Relaxed structures from a DFT study of O at the coincidence interface of Mo(110) with Ta-terminated WC-type TaN(0001)

They can include metastable forms and reference structures, such as a clean host or a free molecule. Learned potentials proposed many of the starting structures, and made any amorphous part.

A periodic cell (Mo90N42OTa56), relaxed in r2SCAN with the first 43 atoms held:
189
Lattice="0 7.7175 0 -13.6428 0 0 -0.8689 -1.413 24.5561" pbc="T T T"
Mo -1.758 2.197 0.004
N -2.921 0.584 20.647
N -0.978 2.755 20.648
N -3.889 3.339 20.65
N -1.952 5.534 20.647
N -7.773 -1.166 20.66
N -10.701 -0.664 20.681
N -13.643 -0.034 20.654
N -5.828 1.098 20.654
N -8.746 1.564 20.668
N -11.68 2.104 20.679
N -6.8 3.826 20.656
N -9.723 4.302 20.677
N -12.662 4.89 20.669
N -4.857 6.083 20.653
Ta -3.247 -0.994 22.13
Ta -6.16 -0.54 22.134
Ta -9.056 -0.163 22.14
Ta -11.999 0.39 22.127
Ta -1.297 1.133 22.113
Ta -4.219 1.757 22.135
Ta -7.124 2.152 22.134
Ta -10.029 2.562 22.143
Ta -12.984 3.204 22.12
Ta -2.275 3.939 22.121
Ta -5.192 4.478 22.135
Ta -8.088 4.849 22.136
Ta -11.01 5.319 22.138
Ta -13.963 6.031 22.116
Mo -5.319 0.777 24.472
Mo -13.533 0.854 24.507
Mo -8.064 0.914 24.455
Mo -10.793 0.975 24.521
Mo -3.522 3.332 24.538
Mo -14.448 3.413 24.513
Mo -6.231 3.389 24.458
Mo -11.696 3.512 24.545
Mo -8.98 3.528 24.464
Mo -4.416 5.9 24.501
Mo -12.614 6.034 24.532
Mo -7.147 6.01 24.453
Mo -1.721 5.962 24.546
Mo -9.89 6.125 24.488
Mo -8.101 1.014 2.141
Mo -5.385 0.984 2.133
Mo -6.29 3.567 2.126
Mo -4.481 6.121 2.146
Mo -7.196 6.152 2.132
Mo -13.562 0.989 2.212
Mo -10.833 1.018 2.178
Mo -2.658 0.968 2.175
Mo -3.573 3.544 2.163
Mo -0.828 3.549 2.198
Mo -11.747 3.584 2.196
Mo -9.006 3.591 2.153
Mo -12.656 6.146 2.212
Mo -1.742 6.115 2.184
Mo -9.918 6.164 2.164
Mo -12.649 2.286 4.398
Mo -9.916 2.294 4.393
Mo -7.201 2.289 4.375
Mo -4.483 2.278 4.374
Mo -1.754 2.282 4.396
Mo -2.663 4.85 4.388
Mo -13.567 4.858 4.399
Mo -10.822 4.862 4.396
Mo -8.103 4.864 4.378
Mo -5.391 4.854 4.374
Mo -11.734 7.431 4.397
Mo -9.009 7.438 4.388
Mo -6.296 7.43 4.373
Mo -3.573 7.42 4.382
Mo -0.839 7.431 4.4
Mo -13.564 1.005 6.608
Mo -10.822 1.015 6.622
Mo -8.1 1.001 6.629
Mo -5.39 0.994 6.622
Mo -2.668 1 6.607
Mo -11.734 3.584 6.621
Mo -9.009 3.582 6.634
Mo -6.294 3.567 6.627
Mo -3.576 3.57 6.61
Mo -0.835 3.574 6.61
Mo -7.2 6.145 6.632
Mo -4.487 6.14 6.613
Mo -1.753 6.147 6.612
Mo -12.646 6.152 6.612
Mo -9.912 6.155 6.627
Mo -3.569 -0.306 8.83
Mo -0.842 -0.278 8.798
Mo -11.732 -0.246 8.826
Mo -12.645 2.313 8.82
Mo -9.896 2.296 8.846
Mo -4.485 2.264 8.839
Mo -1.746 2.284 8.812
Mo -13.573 4.882 8.815
Mo -2.663 4.852 8.806
Mo -9.001 -0.269 8.875
Mo -6.294 -0.3 8.869
Mo -7.198 2.283 8.881
Mo -5.393 4.84 8.853
Mo -10.825 4.891 8.851
Mo -8.1 4.861 8.881
Mo -2.681 0.938 11.027
Mo -13.581 1.041 11.044
Mo -3.581 3.486 11.015
Mo -0.926 3.532 11.011
Mo -11.695 3.592 10.961
Mo -12.647 6.306 10.986
Mo -5.37 0.895 11.087
Mo -8.097 1.014 11.121
Mo -10.829 1.104 11.067
Mo -6.277 3.494 11.112
Mo -9.022 3.635 11.121
Mo -4.477 6.034 11.055
Mo -7.184 6.108 11.122
Mo -1.793 6.134 11.057
Mo -9.91 6.241 11.097
O -12.642 4.77 12.403
Ta -9.057 -0.125 13.447
Ta -10.033 2.573 13.444
Ta -6.167 -0.5 13.456
Ta -11.986 0.364 13.451
Ta -1.307 1.083 13.472
Ta -4.229 1.762 13.457
Ta -7.133 2.198 13.456
Ta -12.995 3.131 13.528
Ta -2.292 3.904 13.469
Ta -5.195 4.509 13.453
Ta -8.092 4.885 13.455
Ta -11 5.321 13.486
Ta -13.968 5.977 13.514
Ta -3.246 6.706 13.468
N -10.694 -0.672 14.918
N -13.646 -0.066 14.933
N -2.928 0.577 14.946
N -5.832 1.113 14.939
N -8.749 1.58 14.929
N -11.685 2.085 14.923
N -0.97 2.724 14.949
N -3.894 3.34 14.943
N -6.8 3.843 14.938
N -9.719 4.319 14.932
N -1.949 5.528 14.943
N -4.863 6.092 14.941
N -7.772 6.571 14.934
N -12.664 4.869 14.974
Ta -6.163 -0.566 16.353
Ta -9.083 -0.065 16.351
Ta -12.008 0.47 16.353
Ta -1.294 1.072 16.359
Ta -4.217 1.656 16.355
Ta -7.136 2.174 16.353
Ta -10.059 2.68 16.351
Ta -12.984 3.238 16.376
Ta -2.267 3.848 16.357
Ta -5.19 4.406 16.354
Ta -8.109 4.912 16.353
Ta -11.031 5.431 16.366
Ta -13.961 6.019 16.37
Ta -3.245 6.614 16.358
N -10.706 -0.624 17.802
N -13.633 -0.043 17.8
N -2.917 0.547 17.797
N -5.836 1.085 17.797
N -8.758 1.593 17.797
N -11.68 2.132 17.802
N -0.968 2.728 17.802
N -3.889 3.305 17.797
N -6.808 3.827 17.797
N -9.73 4.338 17.802
N -12.657 4.903 17.807
N -1.943 5.498 17.8
N -4.864 6.057 17.797
N -7.783 6.567 17.798
Ta -3.243 -1.101 19.238
Ta -6.162 -0.572 19.24
Ta -9.083 -0.071 19.244
Ta -12.007 0.481 19.244
Ta -1.293 1.083 19.237
Ta -4.216 1.654 19.239
Ta -7.135 2.167 19.24
Ta -10.058 2.676 19.247
Ta -12.983 3.252 19.247
Ta -2.269 3.853 19.237
Ta -5.189 4.403 19.239
Ta -8.109 4.905 19.242
Ta -11.033 5.433 19.25
Ta -13.96 6.027 19.243

A periodic cell (Mo90N42OTa56), relaxed in r2SCAN with the first 43 atoms held:
189
Lattice="0 7.7175 0 -13.6428 0 0 -0.8689 -1.413 24.5561" pbc="T T T"
Mo -1.758 2.197 0.004
N -2.921 0.584 20.647
N -0.978 2.755 20.648
N -3.889 3.339 20.65
N -1.952 5.534 20.647
N -7.773 -1.166 20.66
N -10.701 -0.664 20.681
N -13.643 -0.034 20.654
N -5.828 1.098 20.654
N -8.746 1.564 20.668
N -11.68 2.104 20.679
N -6.8 3.826 20.656
N -9.723 4.302 20.677
N -12.662 4.89 20.669
N -4.857 6.083 20.653
Ta -3.247 -0.994 22.13
Ta -6.16 -0.54 22.134
Ta -9.056 -0.163 22.14
Ta -11.999 0.39 22.127
Ta -1.297 1.133 22.113
Ta -4.219 1.757 22.135
Ta -7.124 2.152 22.134
Ta -10.029 2.562 22.143
Ta -12.984 3.204 22.12
Ta -2.275 3.939 22.121
Ta -5.192 4.478 22.135
Ta -8.088 4.849 22.136
Ta -11.01 5.319 22.138
Ta -13.963 6.031 22.116
Mo -5.319 0.777 24.472
Mo -13.533 0.854 24.507
Mo -8.064 0.914 24.455
Mo -10.793 0.975 24.521
Mo -3.522 3.332 24.538
Mo -14.448 3.413 24.513
Mo -6.231 3.389 24.458
Mo -11.696 3.512 24.545
Mo -8.98 3.528 24.464
Mo -4.416 5.9 24.501
Mo -12.614 6.034 24.532
Mo -7.147 6.01 24.453
Mo -1.721 5.962 24.546
Mo -9.89 6.125 24.488
Mo -8.096 1.004 2.139
Mo -5.381 0.973 2.131
Mo -6.286 3.558 2.128
Mo -7.191 6.142 2.13
Mo -4.475 6.111 2.147
Mo -13.559 0.976 2.211
Mo -10.831 1.007 2.177
Mo -2.656 0.958 2.175
Mo -3.569 3.532 2.162
Mo -0.824 3.538 2.198
Mo -11.744 3.573 2.196
Mo -9.003 3.579 2.152
Mo -12.653 6.134 2.211
Mo -1.738 6.103 2.184
Mo -9.914 6.153 2.164
Mo -12.643 2.265 4.399
Mo -9.908 2.272 4.389
Mo -7.191 2.268 4.371
Mo -4.474 2.257 4.376
Mo -1.745 2.261 4.397
Mo -13.56 4.838 4.4
Mo -10.817 4.84 4.394
Mo -8.095 4.842 4.38
Mo -5.381 4.833 4.373
Mo -2.655 4.829 4.391
Mo -11.727 7.411 4.396
Mo -9.002 7.418 4.385
Mo -6.288 7.41 4.372
Mo -3.565 7.399 4.38
Mo -0.834 7.41 4.4
Mo -13.552 0.972 6.611
Mo -10.813 0.981 6.622
Mo -8.09 0.974 6.628
Mo -5.375 0.961 6.621
Mo -2.655 0.968 6.612
Mo -11.726 3.55 6.616
Mo -8.993 3.55 6.624
Mo -6.282 3.538 6.627
Mo -3.566 3.538 6.611
Mo -0.826 3.544 6.616
Mo -12.64 6.118 6.611
Mo -9.902 6.124 6.621
Mo -7.18 6.109 6.622
Mo -4.471 6.108 6.618
Mo -1.743 6.114 6.61
Mo -11.715 -0.306 8.82
Mo -8.967 -0.329 8.836
Mo -3.557 -0.347 8.835
Mo -0.823 -0.322 8.812
Mo -4.47 2.227 8.844
Mo -1.738 2.247 8.801
Mo -12.646 2.271 8.826
Mo -13.561 4.829 8.811
Mo -2.641 4.804 8.826
Mo -10.808 4.85 8.839
Mo -6.277 -0.335 8.87
Mo -7.178 2.24 8.874
Mo -9.901 2.274 8.852
Mo -8.08 4.828 8.875
Mo -5.373 4.802 8.857
Mo -10.742 0.953 10.941
Mo -13.631 0.927 11.004
Mo -2.661 0.892 11.012
Mo -3.563 3.431 11.034
Mo -11.728 3.683 11.022
Mo -12.644 6.159 11.03
Mo -5.352 0.856 11.098
Mo -8.088 0.982 11.119
Mo -6.259 3.462 11.115
Mo -0.859 3.525 11.075
Mo -8.985 3.592 11.104
Mo -4.454 5.992 11.064
Mo -7.169 6.077 11.117
Mo -1.75 6.063 11.054
Mo -9.904 6.182 11.082
O -11.7 2.059 12.395
Ta -9.069 -0.14 13.445
Ta -8.1 4.883 13.448
Ta -6.173 -0.505 13.454
Ta -12.02 0.386 13.512
Ta -1.324 1.125 13.472
Ta -4.23 1.78 13.454
Ta -7.133 2.182 13.455
Ta -10.043 2.593 13.483
Ta -13.015 3.216 13.528
Ta -2.284 3.939 13.476
Ta -5.205 4.505 13.454
Ta -11.014 5.342 13.451
Ta -13.977 6.022 13.473
Ta -3.266 6.73 13.461
N -10.718 -0.656 14.921
N -13.64 -0.039 14.941
N -2.931 0.593 14.944
N -5.836 1.116 14.937
N -8.755 1.59 14.932
N -0.986 2.767 14.948
N -3.9 3.352 14.943
N -6.807 3.845 14.934
N -9.728 4.311 14.922
N -12.677 4.891 14.934
N -1.961 5.542 14.946
N -4.869 6.099 14.94
N -7.784 6.572 14.929
N -11.697 2.118 14.974
Ta -6.169 -0.56 16.352
Ta -9.092 -0.059 16.351
Ta -12.016 0.484 16.373
Ta -1.298 1.092 16.358
Ta -4.223 1.664 16.354
Ta -7.141 2.178 16.352
Ta -10.063 2.687 16.366
Ta -12.993 3.261 16.375
Ta -2.278 3.863 16.36
Ta -5.197 4.414 16.353
Ta -8.115 4.917 16.351
Ta -11.04 5.439 16.354
Ta -13.967 6.033 16.36
Ta -3.249 6.626 16.355
N -10.71 -0.621 17.803
N -13.64 -0.034 17.803
N -2.92 0.555 17.796
N -5.84 1.089 17.796
N -8.76 1.596 17.8
N -11.686 2.144 17.809
N -0.973 2.738 17.803
N -3.896 3.312 17.797
N -6.813 3.831 17.796
N -9.736 4.346 17.802
N -12.662 4.915 17.804
N -1.947 5.509 17.798
N -4.867 6.063 17.796
N -7.788 6.572 17.795
Ta -3.245 -1.097 19.237
Ta -6.164 -0.57 19.239
Ta -9.085 -0.069 19.244
Ta -12.01 0.484 19.248
Ta -1.296 1.088 19.237
Ta -4.218 1.658 19.238
Ta -7.137 2.169 19.241
Ta -12.986 3.258 19.247
Ta -2.271 3.858 19.238
Ta -5.192 4.406 19.239
Ta -8.111 4.907 19.242
Ta -11.035 5.437 19.248
Ta -13.962 6.033 19.241
Ta -10.06 2.68 19.25

A periodic cell (Mo90N42OTa56), relaxed in r2SCAN with the first 43 atoms held:
189
Lattice="0 7.7175 0 -13.6428 0 0 -0.8689 -1.413 24.5561" pbc="T T T"
Mo -1.758 2.197 0.004
N -2.921 0.584 20.647
N -0.978 2.755 20.648
N -3.889 3.339 20.65
N -1.952 5.534 20.647
N -7.773 -1.166 20.66
N -10.701 -0.664 20.681
N -13.643 -0.034 20.654
N -5.828 1.098 20.654
N -8.746 1.564 20.668
N -11.68 2.104 20.679
N -6.8 3.826 20.656
N -9.723 4.302 20.677
N -12.662 4.89 20.669
N -4.857 6.083 20.653
Ta -3.247 -0.994 22.13
Ta -6.16 -0.54 22.134
Ta -9.056 -0.163 22.14
Ta -11.999 0.39 22.127
Ta -1.297 1.133 22.113
Ta -4.219 1.757 22.135
Ta -7.124 2.152 22.134
Ta -10.029 2.562 22.143
Ta -12.984 3.204 22.12
Ta -2.275 3.939 22.121
Ta -5.192 4.478 22.135
Ta -8.088 4.849 22.136
Ta -11.01 5.319 22.138
Ta -13.963 6.031 22.116
Mo -5.319 0.777 24.472
Mo -13.533 0.854 24.507
Mo -8.064 0.914 24.455
Mo -10.793 0.975 24.521
Mo -3.522 3.332 24.538
Mo -14.448 3.413 24.513
Mo -6.231 3.389 24.458
Mo -11.696 3.512 24.545
Mo -8.98 3.528 24.464
Mo -4.416 5.9 24.501
Mo -12.614 6.034 24.532
Mo -7.147 6.01 24.453
Mo -1.721 5.962 24.546
Mo -9.89 6.125 24.488
Mo -8.105 1.024 2.142
Mo -5.391 0.994 2.132
Mo -6.295 3.577 2.127
Mo -4.486 6.132 2.146
Mo -7.2 6.16 2.13
Mo -13.565 0.999 2.212
Mo -10.837 1.028 2.178
Mo -2.663 0.978 2.174
Mo -11.751 3.593 2.196
Mo -9.012 3.6 2.155
Mo -3.576 3.553 2.163
Mo -0.831 3.561 2.198
Mo -1.745 6.125 2.184
Mo -12.659 6.156 2.211
Mo -9.922 6.175 2.165
Mo -12.656 2.306 4.397
Mo -9.923 2.312 4.395
Mo -7.212 2.308 4.375
Mo -4.492 2.297 4.375
Mo -1.76 2.301 4.396
Mo -13.574 4.878 4.399
Mo -10.831 4.883 4.4
Mo -8.115 4.884 4.382
Mo -5.402 4.874 4.371
Mo -2.673 4.87 4.386
Mo -6.307 7.45 4.374
Mo -3.582 7.44 4.378
Mo -0.847 7.449 4.399
Mo -11.741 7.452 4.4
Mo -9.018 7.458 4.386
Mo -13.57 1.036 6.609
Mo -10.833 1.041 6.628
Mo -8.12 1.033 6.637
Mo -5.408 1.024 6.617
Mo -2.68 1.031 6.606
Mo -11.743 3.619 6.621
Mo -9.022 3.608 6.637
Mo -6.311 3.598 6.626
Mo -3.592 3.601 6.602
Mo -0.848 3.608 6.605
Mo -12.656 6.185 6.619
Mo -9.929 6.187 6.639
Mo -7.215 6.173 6.631
Mo -4.498 6.17 6.611
Mo -1.763 6.176 6.608
Mo -3.591 -0.26 8.811
Mo -11.752 -0.211 8.848
Mo -0.855 -0.226 8.803
Mo -4.5 2.303 8.83
Mo -1.769 2.332 8.789
Mo -12.659 2.374 8.81
Mo -13.576 4.93 8.817
Mo -5.411 4.876 8.844
Mo -2.671 4.89 8.817
Mo -6.316 -0.264 8.864
Mo -9.025 -0.237 8.885
Mo -7.215 2.317 8.88
Mo -9.924 2.35 8.874
Mo -10.828 4.92 8.853
Mo -8.122 4.902 8.889
Mo -2.726 1.016 11.027
Mo -13.574 1.216 10.952
Mo -3.607 3.533 11.013
Mo -4.5 6.085 11.032
Mo -1.857 6.142 11.011
Mo -12.649 6.226 10.984
Mo -5.392 0.931 11.078
Mo -8.113 1.04 11.127
Mo -10.836 1.169 11.085
Mo -6.291 3.527 11.106
Mo -0.876 3.645 11.058
Mo -11.754 3.738 11.05
Mo -9.028 3.668 11.123
Mo -7.204 6.137 11.121
Mo -9.957 6.286 11.121
O -13.586 -0.234 12.411
Ta -10.016 2.587 13.447
Ta -10.996 5.29 13.445
Ta -6.158 -0.495 13.454
Ta -9.051 -0.13 13.456
Ta -11.959 0.335 13.49
Ta -1.28 1.02 13.497
Ta -4.209 1.741 13.46
Ta -7.128 2.202 13.458
Ta -12.959 3.109 13.454
Ta -2.277 3.852 13.473
Ta -5.193 4.495 13.455
Ta -8.091 4.898 13.458
Ta -13.967 5.876 13.543
Ta -3.259 6.673 13.461
N -10.683 -0.668 14.932
N -2.913 0.563 14.938
N -5.827 1.105 14.94
N -8.736 1.577 14.933
N -11.66 2.064 14.914
N -0.973 2.691 14.932
N -3.893 3.322 14.946
N -6.796 3.838 14.939
N -9.713 4.306 14.928
N -12.651 4.827 14.928
N -4.857 6.078 14.942
N -7.765 6.566 14.939
N -13.633 -0.098 14.974
N -1.941 5.479 14.955
Ta -6.157 -0.575 16.355
Ta -9.076 -0.073 16.354
Ta -11.999 0.458 16.364
Ta -1.287 1.055 16.365
Ta -4.213 1.642 16.356
Ta -7.13 2.167 16.354
Ta -10.051 2.67 16.351
Ta -12.977 3.218 16.353
Ta -2.263 3.824 16.359
Ta -5.185 4.396 16.355
Ta -8.103 4.906 16.354
Ta -11.027 5.419 16.352
Ta -13.953 5.991 16.378
Ta -3.236 6.597 16.355
N -10.7 -0.635 17.802
N -13.628 -0.056 17.804
N -2.913 0.534 17.798
N -5.832 1.078 17.798
N -8.753 1.587 17.8
N -11.676 2.126 17.8
N -0.96 2.716 17.798
N -3.887 3.295 17.797
N -6.805 3.821 17.799
N -9.728 4.332 17.798
N -12.65 4.886 17.801
N -1.939 5.485 17.802
N -4.858 6.049 17.797
N -7.778 6.562 17.799
Ta -3.241 -1.107 19.238
Ta -6.16 -0.576 19.24
Ta -9.081 -0.075 19.245
Ta -12.005 0.475 19.246
Ta -1.29 1.077 19.238
Ta -4.214 1.649 19.239
Ta -7.133 2.163 19.241
Ta -10.056 2.673 19.246
Ta -12.98 3.246 19.242
Ta -2.266 3.846 19.238
Ta -5.187 4.399 19.24
Ta -8.107 4.902 19.242
Ta -11.03 5.428 19.247
Ta -13.957 6.02 19.244

A periodic cell (Mo90N42OTa56), relaxed in r2SCAN with the first 43 atoms held:
189
Lattice="0 7.7175 0 -13.6428 0 0 -0.8689 -1.413 24.5561" pbc="T T T"
Mo -1.758 2.197 0.004
N -2.921 0.584 20.647
N -0.978 2.755 20.648
N -3.889 3.339 20.65
N -1.952 5.534 20.647
N -7.773 -1.166 20.66
N -10.701 -0.664 20.681
N -13.643 -0.034 20.654
N -5.828 1.098 20.654
N -8.746 1.564 20.668
N -11.68 2.104 20.679
N -6.8 3.826 20.656
N -9.723 4.302 20.677
N -12.662 4.89 20.669
N -4.857 6.083 20.653
Ta -3.247 -0.994 22.13
Ta -6.16 -0.54 22.134
Ta -9.056 -0.163 22.14
Ta -11.999 0.39 22.127
Ta -1.297 1.133 22.113
Ta -4.219 1.757 22.135
Ta -7.124 2.152 22.134
Ta -10.029 2.562 22.143
Ta -12.984 3.204 22.12
Ta -2.275 3.939 22.121
Ta -5.192 4.478 22.135
Ta -8.088 4.849 22.136
Ta -11.01 5.319 22.138
Ta -13.963 6.031 22.116
Mo -5.319 0.777 24.472
Mo -13.533 0.854 24.507
Mo -8.064 0.914 24.455
Mo -10.793 0.975 24.521
Mo -3.522 3.332 24.538
Mo -14.448 3.413 24.513
Mo -6.231 3.389 24.458
Mo -11.696 3.512 24.545
Mo -8.98 3.528 24.464
Mo -4.416 5.9 24.501
Mo -12.614 6.034 24.532
Mo -7.147 6.01 24.453
Mo -1.721 5.962 24.546
Mo -9.89 6.125 24.488
Mo -8.094 0.993 2.138
Mo -5.378 0.964 2.134
Mo -6.283 3.548 2.126
Mo -7.187 6.132 2.129
Mo -4.473 6.101 2.145
Mo -2.653 0.946 2.174
Mo -13.557 0.965 2.211
Mo -10.828 0.997 2.178
Mo -3.564 3.522 2.163
Mo -0.821 3.526 2.197
Mo -11.742 3.562 2.195
Mo -9 3.568 2.152
Mo -12.651 6.123 2.21
Mo -9.913 6.142 2.163
Mo -1.736 6.094 2.184
Mo -12.637 2.245 4.4
Mo -7.184 2.246 4.374
Mo -4.465 2.236 4.375
Mo -1.738 2.241 4.399
Mo -9.905 2.251 4.387
Mo -13.556 4.817 4.4
Mo -10.812 4.821 4.392
Mo -8.089 4.824 4.377
Mo -5.375 4.815 4.372
Mo -2.649 4.808 4.387
Mo -11.723 7.391 4.396
Mo -8.995 7.399 4.381
Mo -6.28 7.39 4.368
Mo -3.558 7.379 4.382
Mo -0.827 7.39 4.4
Mo -13.545 0.941 6.618
Mo -10.808 0.948 6.619
Mo -8.078 0.946 6.62
Mo -5.365 0.933 6.622
Mo -2.646 0.937 6.613
Mo -11.721 3.515 6.614
Mo -8.985 3.517 6.617
Mo -6.262 3.502 6.617
Mo -3.552 3.506 6.615
Mo -0.819 3.512 6.612
Mo -12.631 6.088 6.613
Mo -9.896 6.094 6.62
Mo -7.174 6.086 6.624
Mo -4.458 6.075 6.616
Mo -1.733 6.085 6.614
Mo -3.547 -0.383 8.839
Mo -0.816 -0.359 8.799
Mo -11.72 -0.34 8.832
Mo -12.638 2.22 8.822
Mo -9.886 2.231 8.849
Mo -4.453 2.188 8.848
Mo -1.716 2.198 8.821
Mo -13.545 4.79 8.816
Mo -10.79 4.793 8.818
Mo -8.043 4.766 8.827
Mo -2.631 4.763 8.83
Mo -6.258 -0.377 8.865
Mo -8.979 -0.344 8.85
Mo -7.163 2.209 8.871
Mo -5.358 4.768 8.859
Mo -9.795 6.03 10.925
Mo -2.65 0.834 11.024
Mo -3.542 3.382 11.04
Mo -11.715 3.554 11.026
Mo -12.694 6.038 10.994
Mo -1.738 6.014 11.027
Mo -5.338 0.824 11.103
Mo -13.567 0.908 11.079
Mo -8.061 0.943 11.107
Mo -10.814 1.055 11.052
Mo -6.244 3.428 11.112
Mo -8.981 3.539 11.092
Mo -0.821 3.457 11.075
Mo -4.434 5.946 11.077
Mo -7.157 6.049 11.115
O -10.755 -0.645 12.393
Ta -7.144 2.178 13.448
Ta -8.107 4.871 13.445
Ta -6.175 -0.519 13.454
Ta -9.085 -0.125 13.481
Ta -12.061 0.466 13.54
Ta -1.322 1.168 13.481
Ta -4.242 1.783 13.454
Ta -10.046 2.614 13.452
Ta -13.007 3.25 13.472
Ta -2.303 3.968 13.467
Ta -5.213 4.505 13.451
Ta -11.048 5.366 13.498
Ta -14 6.067 13.473
Ta -3.267 6.754 13.459
N -2.938 0.608 14.945
N -5.843 1.12 14.934
N -8.763 1.581 14.926
N -11.71 2.138 14.935
N -0.995 2.785 14.946
N -3.906 3.362 14.941
N -6.82 3.849 14.929
N -9.753 4.327 14.92
N -12.669 4.917 14.933
N -1.967 5.56 14.944
N -4.872 6.104 14.937
N -7.792 6.582 14.931
N -10.731 -0.626 14.975
N -13.664 0.004 14.951
Ta -8.125 4.924 16.35
Ta -6.175 -0.555 16.351
Ta -9.096 -0.051 16.365
Ta -12.026 0.507 16.38
Ta -1.31 1.109 16.362
Ta -4.231 1.673 16.353
Ta -7.148 2.184 16.35
Ta -10.073 2.696 16.355
Ta -12.999 3.278 16.361
Ta -2.281 3.876 16.356
Ta -5.203 4.421 16.351
Ta -11.049 5.453 16.371
Ta -13.973 6.052 16.359
Ta -3.256 6.637 16.355
N -10.716 -0.61 17.81
N -13.646 -0.023 17.806
N -2.927 0.563 17.797
N -5.845 1.094 17.795
N -8.766 1.604 17.801
N -11.691 2.158 17.807
N -0.976 2.751 17.799
N -3.899 3.319 17.795
N -6.818 3.835 17.793
N -9.74 4.35 17.802
N -12.669 4.924 17.805
N -1.95 5.518 17.797
N -4.871 6.067 17.795
N -7.791 6.575 17.798
Ta -3.247 -1.093 19.237
Ta -6.166 -0.567 19.239
Ta -9.088 -0.065 19.248
Ta -1.299 1.094 19.237
Ta -4.221 1.661 19.238
Ta -7.139 2.172 19.24
Ta -10.063 2.684 19.249
Ta -12.989 3.263 19.244
Ta -2.274 3.862 19.236
Ta -5.193 4.409 19.238
Ta -8.113 4.909 19.242
Ta -13.966 6.038 19.24
Ta -12.014 0.491 19.25
Ta -11.039 5.441 19.251
